Relaxed structures: amorphous As35Sb31Se34

A learned potential made each cell by melting and quenching, and DFT then relaxed it at 0 K.

A cell of the glass, with its volume free (As35Sb31Se34), relaxed in r2SCAN+rVV10:
100
Lattice="14.2045 0 0 0 14.2045 0 0 0 14.2045" pbc="T T T"
Sb 12.321 3.958 0.108
Se 9.51 11.746 0.081
As 8.641 5.522 0.189
Se 7.755 7.744 0.197
As 13.782 11.832 0.205
As 4.941 4.559 0.408
Se 0.889 9.753 0.552
Sb 8.233 2.038 0.987
As 10.992 1.798 1.08
Se 6.113 10.65 1.096
Se 0.241 2.858 1.222
Sb 3.657 11.477 1.497
Sb 2.947 1.407 1.722
Sb 12.802 9.176 1.711
Se 7.914 4.286 2.223
Se 0.279 12.98 2.186
Sb 11.194 5.29 2.472
As 2.326 6.881 2.56
Se 4.509 13.698 2.733
Se 9.862 9.74 2.807
Sb 13.147 1.196 2.93
Se 13.224 6.914 2.944
Sb 4.871 7.629 3.004
As 8.346 12.889 2.96
Se 3.923 3.304 3.248
As 7.427 0.98 3.34
Sb 1.662 4.5 3.761
As 3.789 10.014 3.764
As 10.494 13.817 3.78
As 1.568 8.859 3.906
Se 12.266 3.583 4.123
Sb 7.794 9.27 4.397
Sb 2.254 12.72 4.772
Se 1.031 0.852 4.906
As 9.281 1.472 4.935
Sb 11.433 9.667 4.874
As 7.214 11.862 4.909
As 10.896 12.32 5.632
Sb 4.499 7.008 5.79
Se 6.763 3.468 5.93
Se 0.249 11.34 6.047
As 1.941 7.781 6.068
Se 9.477 8.748 6.323
Se 2.31 4.403 6.422
Sb 3.625 1.675 6.473
Sb 10.609 4.402 6.507
Se 4.045 13.182 6.616
As 7.911 0.347 6.705
Sb 14.158 3.329 6.842
Se 5.551 9.207 6.771
As 8.729 12.227 6.82
Sb 7.387 5.703 6.899
Se 12.892 5.61 7.156
Sb 13.014 13.155 7.19
As 11.196 2.011 7.69
Sb 2.33 9.771 7.85
As 12.433 9.415 7.98
Se 5.465 2.339 8.274
Se 2.002 0.993 8.476
As 9.242 0.938 8.697
Se 9.284 5.146 8.657
Se 5.734 5.757 8.918
Se 11.862 11.549 8.942
Se 0.241 8.831 9.109
Sb 5.95 8.325 9.247
As 0.604 2.763 9.375
Se 6.63 11.887 9.416
Sb 1.683 5.278 9.67
As 3.328 8.015 9.715
Sb 3.887 12.307 9.725
As 8.035 2.771 9.938
As 11.931 2.653 9.97
Sb 11.274 8.206 10.108
Se 8.853 8.545 10.095
As 12.166 5.595 10.189
Sb 4.577 0.991 10.344
As 12.624 0.323 10.437
Se 1.186 12.43 10.632
As 3.689 4.592 11.385
Se 6.928 1.068 11.486
As 9.967 2.871 11.54
Se 14.15 5.846 11.59
Sb 6.99 10.752 11.692
Sb 10.305 13.975 11.687
Se 10.41 5.266 11.89
Sb 2.553 9.232 11.916
As 9.922 11.324 11.951
Sb 12.366 10.016 12.116
As 3.021 2.331 12.15
Se 4.263 11.267 12.19
As 6.193 7.478 12.529
As 13.56 1.133 12.578
Sb 6.681 4.814 12.555
Sb 1.271 13.42 12.975
As 2.915 5.536 13.549
As 4.016 7.754 13.686
Se 11.641 8.191 13.805
Sb 7.11 12.686 13.941
As 11.813 14.134 13.879
As 4.69 2.178 13.996

A cell of the glass, with its volume free (As35Sb31Se34), relaxed in r2SCAN+rVV10:
100
Lattice="14.2296 0 0 0 14.2296 0 0 0 14.2296" pbc="T T T"
As 1.346 9.504 0.126
Sb 8.895 11.5 0.053
Se 6.696 10.139 0.304
Se 4.334 7.921 0.416
As 8.715 6.909 0.464
As 13.275 10.469 0.587
Sb 6.774 0.773 0.725
Sb 11.249 8.128 0.709
Se 10.382 2.867 0.896
Sb 2.574 5.976 1.072
Se 4.905 13.329 1.432
Se 0.847 3.452 1.543
As 2.329 11.336 1.537
As 13.834 14.194 1.469
As 6.465 4.642 1.613
Sb 1.944 1.19 2.006
Se 5.605 2.526 2.289
Se 9.822 10.351 2.303
As 8.794 5.315 2.39
Sb 14.177 11.869 2.726
Sb 7.223 10.127 2.84
Sb 12.189 3.367 2.899
As 10.492 13.973 2.85
As 3.958 9.961 2.994
Sb 4.67 6.063 3.101
Se 2.212 8.433 3.223
Se 7.149 12.735 3.31
As 12.629 0.772 3.491
Se 13.274 8.047 3.536
Sb 8.84 1.56 3.936
Se 7.943 7.043 3.943
Sb 1.425 5.345 4.364
As 11.694 6.467 4.355
Se 1.403 0.432 4.514
Se 3.748 4.202 4.759
Sb 10.712 12.138 4.79
Se 10.589 3.131 5.017
Se 14.066 3.511 5.276
Sb 9.931 8.205 5.311
Se 4.534 10.683 5.271
Sb 0.432 8.938 5.594
Sb 7.953 12.191 5.771
Sb 3.529 14.195 5.89
As 8.503 0.496 6.369
Sb 7.381 4.022 6.604
Se 2.893 11.73 6.594
Sb 12.762 5.375 6.685
As 0.923 6.59 6.718
Sb 4.591 7.23 6.652
As 6.313 1.563 6.835
Sb 13.521 11.962 6.842
Se 11.45 13.517 6.954
Se 12.61 9.511 7.217
Se 9.381 6.849 7.462
As 0.107 1.413 7.786
As 6.419 8.81 7.91
As 2.873 3.22 8.209
As 5.496 5.128 8.198
As 2.458 0.777 8.275
As 2.877 8.542 8.347
Se 9.183 3.716 8.487
Se 8.927 10.71 8.498
As 0.455 3.677 8.725
As 6.409 1.405 9.331
Sb 10.49 8.428 9.294
Se 0.065 12.174 9.33
As 8.871 1.501 9.36
As 6.869 6.835 9.39
As 6.441 13.113 9.538
As 2.977 6.405 9.618
As 4.78 9.607 9.614
Se 12.245 6.331 9.83
Sb 13.126 0.244 9.85
Sb 10.109 12.404 9.998
Sb 3.867 12.971 10.4
As 3.456 3.415 10.653
As 4.92 7.424 10.838
Sb 13.628 7.859 11.326
As 11.717 10.546 11.316
Sb 0.866 3.6 11.433
As 8.673 8.003 11.412
Se 11.494 3.101 11.479
Se 7.913 12.909 11.493
Se 1.61 6.446 11.645
Se 0.617 0.805 11.716
Se 7.798 4.467 11.85
Sb 9.095 2.145 11.954
Sb 3.56 1.107 12.091
Se 1.861 10.455 12.134
As 9.607 5.932 12.53
Se 6.085 1.605 12.633
As 4.047 11.375 12.634
Sb 13.188 12.28 12.812
As 10.136 9.52 12.873
Se 11.08 13.78 13.275
Sb 5.766 6.122 13.382
Se 13.007 6.687 13.582
Sb 12.335 1.916 13.67
Se 3.855 4.363 13.663
As 3.04 13.106 14.107

A cell of the glass, with its volume free (As35Sb31Se34), relaxed in r2SCAN+rVV10:
100
Lattice="14.2607 0 0 0 14.2607 0 0 0 14.2607" pbc="T T T"
As 8.287 10.949 0.025
Se 2.513 8.88 0.156
As 12.271 1.01 0.407
Sb 5.382 1.54 0.564
Se 10.575 2.556 0.661
Se 6.238 6.801 0.7
Se 0.42 12.428 0.826
Sb 2.985 11.693 1.163
Se 6.341 10.934 1.448
As 11.187 5.693 1.608
Sb 2.279 5.769 1.868
As 7.865 3.872 2.033
As 9.839 7.811 2.101
As 7.524 1.465 2.262
Se 0.164 4.245 2.341
As 11.422 11.857 2.342
Se 3.988 3.837 2.399
Sb 1.466 1.267 2.633
As 9.312 13.17 2.619
Se 3.415 13.833 2.907
Sb 12.687 14.203 2.927
Sb 5.975 5.555 2.969
As 13.188 6.273 2.953
As 7.641 9.724 3.072
Se 2.079 10.302 3.176
As 9.876 4.44 3.352
As 11.442 8.799 3.738
As 8.844 6.614 4.048
As 10.282 0.718 4.077
Se 6.081 1.227 4.203
Se 2.223 6.608 4.396
As 8.45 11.658 4.425
Sb 5.446 9.132 4.52
As 10.872 10.999 4.604
Sb 2.688 11.976 5.058
Sb 2.589 4.16 5.22
As 12.413 5.548 5.218
Se 5.321 11.596 5.211
As 14.236 13.149 5.393
As 10.685 7.313 5.598
Sb 14.183 9.074 5.613
Sb 7.681 2.675 5.674
As 0.337 1.262 5.85
As 11.149 13.811 6.06
As 4.782 5.304 6.22
Se 2.165 9.776 6.692
Se 13.778 6.773 6.797
Sb 6.962 7.916 6.765
Sb 4.283 1.253 6.87
As 9.012 13.341 7.238
Se 8.554 9.915 7.349
Sb 12.346 1.583 7.377
As 5.778 3.428 7.413
Se 12.616 10.24 7.429
Se 1.2 4.046 7.52
As 8.246 1.297 7.917
As 1.762 1.717 7.89
Se 8.998 5.031 7.902
Sb 0.092 12.169 7.93
Sb 3.342 6.336 8.284
Se 6.058 12.39 8.469
Se 5.267 8.21 8.735
Se 12.968 14.032 9.147
Sb 5.897 0.669 9.239
Sb 11.119 5.594 9.329
Sb 3.813 11.073 9.353
Sb 10.033 12.698 9.701
Sb 7.751 10.73 9.76
Se 4.321 4.621 9.963
Sb 8.007 3.971 10.118
As 9.984 7.898 10.111
Se 2.668 13.34 10.213
Sb 12.06 9.655 10.277
Sb 13.974 7.409 10.473
As 1.704 9.182 10.51
As 9.152 0.809 10.783
Se 11.251 2.028 10.826
Se 0.571 2.483 10.992
Se 7.292 6.209 11.288
As 10.335 4.157 11.521
Sb 3.059 3.021 11.637
Se 4.849 10.472 11.703
As 0.422 10.817 11.75
Sb 3.584 8.211 12.161
As 2.251 12.392 12.377
As 7.434 12.581 12.594
Sb 10.092 7.754 12.778
Se 7.821 9.109 12.794
Se 11.403 10.031 12.933
Se 6.304 3.15 12.96
Se 13.552 7.053 12.999
Se 2.148 4.99 13.078
As 0.475 13.937 13.173
Sb 8.966 0.364 13.43
Sb 0.066 3.357 13.449
Se 11.201 13.372 13.519
Se 5.401 13.542 13.482
Sb 7.892 5.147 13.686
Sb 14.034 9.448 14.022
As 1.849 1.463 14.229

A cell of the glass, with its volume free (As35Sb31Se34), relaxed in r2SCAN+rVV10:
100
Lattice="14.3387 0 0 0 14.3387 0 0 0 14.3387" pbc="T T T"
Sb 14.273 0.493 0.073
As 5.474 3.267 0.078
Sb 4.034 14.263 0.239
Se 11.715 0.389 0.282
Se 13.733 6.424 0.411
As 3.117 6.918 0.555
Se 0.294 12.267 0.721
As 4.991 8.411 1.139
Sb 6.347 12.746 1.105
Sb 10.831 8.273 1.534
As 2.337 2.5 1.989
As 5.678 4.809 2.007
As 8.135 5.062 2.151
Sb 7.242 0.882 2.333
Sb 3.393 10.267 2.293
Se 14.278 2.35 2.395
As 8.366 8.834 2.37
As 11.611 11.56 2.518
As 9.18 12.006 2.711
As 3.221 0.313 2.762
Sb 2.234 6.224 3.004
As 10.857 3.165 3.116
Sb 11.62 5.838 3.189
Se 0.165 9.573 3.202
Se 5.256 11.756 3.265
Sb 0.78 12.133 3.421
As 9.352 14.197 3.712
As 7.741 6.898 3.772
As 8.573 3.35 3.877
As 12.727 13.298 3.908
As 2.794 3.795 4.014
Sb 12.016 9.363 3.999
As 5.201 1.088 4.074
As 5.225 3.577 4.09
Se 4.252 7.365 4.204
As 9.009 10.112 4.374
As 9.811 6.711 5.046
Sb 14.122 2.908 5.051
Se 13.541 6.208 5.069
As 11.539 2.07 5.187
Se 1.119 0.679 5.492
Se 6.98 9.699 5.64
As 8.819 4.688 5.988
Sb 2.488 8.131 6.056
As 12.455 12.181 6.101
Sb 8.586 13.499 6.175
Se 1.88 11.592 6.439
Se 7.794 1.527 6.673
Se 2.159 5.616 6.775
As 10.976 3.865 6.851
Sb 6.128 6.534 7.148
Sb 0.223 13.441 7.319
Se 10.996 13.716 7.281
Se 4.088 0.465 7.436
Sb 12.533 6.423 7.504
Se 10.376 9.619 7.669
Sb 4.162 12.177 7.653
Se 4.362 8.509 7.849
Sb 14.002 3.958 8.113
Sb 7.861 10.036 8.133
Se 0.235 8.043 8.376
As 10.364 2.504 8.844
Se 5.259 4.649 8.767
Sb 6.195 1.417 9.031
As 7.884 7.487 9
As 13.48 10.075 9.018
Sb 3.035 5.971 9.214
Se 7.535 13.576 9.51
As 8.813 4.293 9.73
Sb 2.569 0.471 9.764
Se 12.514 2.743 9.914
Se 1.501 3.934 10.001
Se 3.16 12.222 10.024
Sb 11.197 9.318 10.214
Se 11.998 6.791 10.511
As 13.562 12.866 10.511
Se 6.197 7.57 10.717
Se 11.237 12.902 10.974
Se 4.463 1.358 11.224
As 7.614 2.763 11.258
As 0.165 10.664 11.256
Sb 9.768 6.02 11.586
Se 8.417 10.786 11.635
Se 0.399 0.162 11.817
Se 1.385 7.434 11.765
Sb 6.708 12.819 11.854
As 9.596 1.587 12.123
Sb 14.334 5.313 12.345
Sb 7.419 8.627 12.734
Se 12.894 9.87 12.833
Sb 3.915 5.058 13.073
As 7.407 4.298 13.24
Se 5.032 9.487 13.296
As 8.482 14.14 13.412
Se 1.777 3.727 13.524
Sb 10.677 12.511 13.529
Se 10.941 4.742 13.566
Sb 0.709 8.517 14.055
Sb 2.751 11.704 14.135
As 9.352 3.03 14.157

A cell of the glass, with its volume free (As35Sb31Se34), relaxed in r2SCAN+rVV10:
100
Lattice="14.216 0 0 0 14.216 0 0 0 14.216" pbc="T T T"
As 12.686 3.195 0.059
As 7.964 11.665 0.694
As 5.881 2.351 0.896
As 9.194 4.305 0.867
Se 1.929 9.454 1.012
Sb 4.501 9.516 0.999
As 7.87 0.938 1.259
As 11.24 1.609 1.279
Se 0.122 0.351 1.47
Se 12.886 8.818 1.527
As 8 9.252 1.466
Sb 1.956 3.383 1.576
Se 3.304 5.61 1.693
Se 4.44 0.623 1.828
Se 13.716 4.244 2.02
Sb 1.225 7.244 2.187
Sb 11.473 11.621 2.472
Sb 7.255 6.208 2.609
As 10.315 3.377 2.854
Sb 1.827 13.258 2.921
As 6.298 3.577 3.068
Se 4.418 10.959 3.226
Sb 6.039 12.972 3.153
As 9.717 9.66 3.255
As 8.26 2.087 3.449
Se 10.198 13.674 3.613
Sb 11.056 6.387 3.836
Se 5.401 7.621 3.772
Sb 0.12 11.195 4.073
As 7.981 10.888 4.511
Sb 4.056 1.879 4.639
Se 2.011 8.062 4.639
Se 8.647 6.365 4.811
Se 1.461 0.864 4.883
Sb 13.201 2.929 4.996
Sb 4.153 5.734 5.08
Se 1.124 4.287 5.417
Se 4.704 13.627 5.359
Sb 14.126 6.71 5.625
Se 12.095 9.126 5.761
As 13.199 12.927 5.773
Se 11.692 4.895 5.926
Sb 9.508 12.585 5.863
As 6.271 4.352 6.099
Sb 2.391 11.033 6.072
Sb 7.613 0.582 6.311
Sb 7.28 9.123 6.426
As 9.726 2.191 6.587
Se 4.651 2.803 7.059
Sb 1.272 13.53 7.054
Se 5.804 11.064 7.324
Se 4.109 7.011 7.387
Sb 10.702 7.628 7.408
Sb 12.477 11.078 7.527
As 13.043 2.11 7.748
As 11.135 0.591 7.786
As 6.309 6.119 7.898
Se 0.803 10.344 8.104
Se 8.901 3.593 8.334
Se 9.147 9.526 8.268
Sb 0.607 7.493 8.445
Se 7.471 14.092 8.829
As 12.275 3.962 9.189
Se 12.439 7.837 9.395
As 0.39 4.681 9.597
As 14.169 0.969 9.71
As 1.747 2.593 9.839
Se 5.908 4.742 9.843
Sb 6.378 11.196 9.887
As 3.935 12.363 10.023
Se 5.712 8.653 10.111
As 10.639 0.694 10.192
Sb 8.255 1.938 10.216
Sb 3.621 5.625 10.62
Sb 11.991 12.168 10.928
As 12.366 2.249 11.005
Sb 4.639 0.503 11.088
Se 9.703 11.016 11.348
Se 10.09 5.237 11.875
Sb 8.51 7.38 11.928
As 2.856 11.185 11.897
As 14.113 5.007 12.015
Se 13.61 10.315 11.985
As 1.32 13.13 12.071
Sb 4.584 7.817 12.275
Se 6.782 14.041 12.533
Se 4.044 4.03 12.621
Sb 1.726 2.911 12.701
Se 0.88 7.01 12.803
As 6.419 11.686 12.952
As 2.926 0.411 13.143
Se 11.984 13.659 13.087
Sb 12.685 8.165 13.282
Se 6.538 6.444 13.35
As 10.054 10.865 13.736
As 9.393 2.119 13.937
As 4.159 11.868 13.915
As 11.193 5.254 14.053
As 9.728 8.397 14.11
Sb 13.971 12.351 14.182

A cell of the glass, with its volume free (As35Sb31Se34), relaxed in r2SCAN+rVV10:
100
Lattice="14.1923 0 0 0 14.1923 0 0 0 14.1923" pbc="T T T"
As 7.224 3.251 0.237
Se 11.745 13.163 0.177
Se 5.767 13.428 0.283
Sb 4.609 3.522 0.527
Se 4.724 7.936 0.552
As 9.667 5.874 0.707
As 9.098 10.677 0.651
As 11.568 7.49 0.788
As 0.131 1.617 1.243
As 14.152 9.836 1.232
As 0.906 12.073 1.591
Se 8.878 0.229 1.655
Sb 2.141 6.381 1.705
As 13.969 5.026 1.9
As 10.663 3.738 1.952
Se 4.051 1.476 2.092
As 3.265 11.716 2.104
As 10.273 9.128 2.192
Sb 8.255 2.566 2.627
As 12.458 1.768 2.824
As 6.334 5.542 2.841
As 12.602 6.783 2.921
As 1.906 2.105 2.991
As 1.073 8.52 3.006
Sb 8.749 6.625 3.051
Sb 4.977 7.873 3.187
As 11.817 10.871 3.196
Se 6.792 9.734 3.257
Sb 8.524 12.828 3.703
As 0.024 13.051 3.69
As 2.743 10.122 3.887
As 13.45 3.699 3.97
As 11.186 5.027 4.026
As 2.079 0.083 4.428
Se 6.111 13.35 4.485
As 13.244 9.595 4.781
Se 9.914 0.422 4.967
Se 2.622 5.559 5.041
As 0.851 11.307 5.199
Sb 5.689 10.933 5.342
Sb 6.691 5.108 5.492
Sb 4.242 3.531 5.606
Se 10.318 8.433 5.638
As 11.128 10.714 5.585
Se 0.925 1.19 6.225
Se 5.666 7.395 6.324
Se 10.447 3.238 6.441
Se 13.423 5.993 6.374
As 8.062 10.672 6.579
Se 2.231 8.75 6.851
Se 6.618 1.836 7.045
Sb 9.229 1.033 7.407
Sb 1.671 6.29 7.382
Se 3.575 12.518 7.538
Sb 12.279 7.995 7.621
Sb 7.855 8.055 7.628
As 4.045 4.268 8.147
Se 7.752 12.458 8.142
Sb 1.374 13.729 8.211
Sb 11.905 4.069 8.41
Se 11.851 0.079 8.574
Sb 12.767 11.901 8.665
As 1.914 3.278 8.828
Se 10.716 6.357 8.903
Se 7.526 5.117 8.995
Sb 1.612 9.89 9.147
Sb 6.02 2.934 9.31
Se 10.69 10.322 9.514
As 4.335 7.072 9.606
As 5.591 10.308 9.65
Sb 4.925 12.91 9.787
Se 2.501 1.223 9.887
Se 9.957 2.864 9.933
Se 0.015 7.992 9.869
As 6.762 7.14 10.1
Sb 9.007 12.226 10.616
As 3.709 9.185 10.789
Sb 1.666 5.042 10.946
Se 13.594 11.868 11.111
Sb 11.041 0.835 11.3
Se 4.194 5.475 11.415
Se 13.481 1.617 11.524
Se 2.979 12.537 11.532
Se 9.784 7.968 11.787
Sb 12.111 9.59 11.762
Se 12.389 5.382 11.876
Sb 6.793 11.011 11.941
Sb 9.885 4.656 12.132
As 4.608 2.096 12.361
Sb 7.009 1 13.003
Se 1.573 3.574 13.043
As 10.566 11.474 13.053
Se 10.254 2.408 13.43
Sb 7.943 8.721 13.378
As 1.277 9.486 13.39
Sb 13.176 3.455 13.513
Se 1.209 7.132 13.531
Sb 3.462 0.019 13.56
Sb 0.015 13.704 13.626
Sb 3.841 10.263 13.996
